Relaxed surfaces of MnCr2O4 (Fd-3m)

Miller indices refer to the conventional cell with roughly a = 8.4 Å. A slab's termination, or an adsorbate's site, needn't be the most stable one. Unless it was free, the lattice is the bulk crystal's, which may come from another functional.

A (100) slab with H2O added as an adsorbate (Cr16H2Mn8O33, net moment 8 μB), relaxed in r2SCAN with the first 29 atoms held:
59
Lattice="8.4159 0 0 0 8.4159 0 0 0 22.6959" pbc="T T F"
O 1.959 2.188 6.799
O 4.23 8.345 6.799
O 0.118 4.029 6.863
O 6.071 6.504 6.863
Mn 2.042 0.004 7.047
Mn 4.147 2.114 7.046
Cr 8.371 2.147 7.045
Cr 2.003 4.196 7.024
O 4.004 4.296 7.036
O 2.186 6.237 7.036
Cr 4.186 6.338 7.024
Cr 6.235 8.387 7.044
O 8.273 0.147 7.067
O 6.332 1.971 7.067
Mn 7.303 5.267 7.806
O 6.363 0.139 8.939
O 8.242 1.978 8.939
O 2.168 4.319 8.92
O 4.022 6.215 8.92
Cr 4.169 4.235 9.039
Cr 2.02 6.299 9.039
Cr 6.264 2.14 9.068
O 4.294 2.27 9.114
O 6.155 4.133 9.14
O 0.034 6.401 9.14
O 1.896 8.264 9.114
Cr 8.342 8.393 9.068
Mn 0.991 3.148 10.081
Mn 5.199 7.385 10.081
O 6.107 2.264 11.048
O 4.247 4.129 11.021
O 1.949 6.4 11.023
O 0.085 8.262 11.048
Cr 4.135 2.139 11.09
Cr 6.242 4.231 11.125
Cr 8.379 6.289 11.125
Cr 2.054 8.39 11.091
O 4.033 0.139 11.221
O 2.156 1.975 11.216
O 6.375 6.213 11.242
O 8.242 4.31 11.261
Mn 3.098 5.259 12.342
Mn 8.351 0.002 13.112
O 2.123 0.149 13.094
O 4.061 1.971 13.093
Mn 6.243 2.115 13.104
Cr 2.024 2.15 13.104
O 6.379 4.299 13.123
Cr 6.202 6.34 13.137
O 8.203 6.251 13.125
Cr 4.157 8.388 13.115
Cr 8.37 4.227 13.215
O 1.882 4.031 13.326
O 4.316 6.504 13.305
O 0.023 2.169 13.423
O 6.158 8.349 13.366
O 0.053 4.214 15.335
H 0.012 3.246 15.405
H 1.002 4.415 15.363
